Relaxed structures from a DFT study of ScF3 (R-3c)

They can include metastable forms and reference structures, such as a clean host or a free molecule. Learned potentials proposed many of the starting structures, and made any amorphous part.

A crystal (ScF3), relaxed in rev-vdW-DF2:
{"group": "Pm-3m", "cell": {"a": 4.045}, "sites": [["F", "3d", 0, 0, 0.5], ["Sc", "1a", 0, 0, 0]]}

A crystal (ScF3), relaxed in rev-vdW-DF2:
{"group": "Pm-3m", "cell": {"a": 4.045}, "sites": [["F", "3d", 0, 0, 0.5], ["Sc", "1a", 0, 0, 0]]}

A crystal (ScF3), relaxed in rev-vdW-DF2:
{"group": "R-3c", "cell": {"a": 5.532, "c": 14.055}, "sites": [["F", "18e", 0, 0.4241, 0.75], ["Sc", "6b", 0, 0, 0]]}
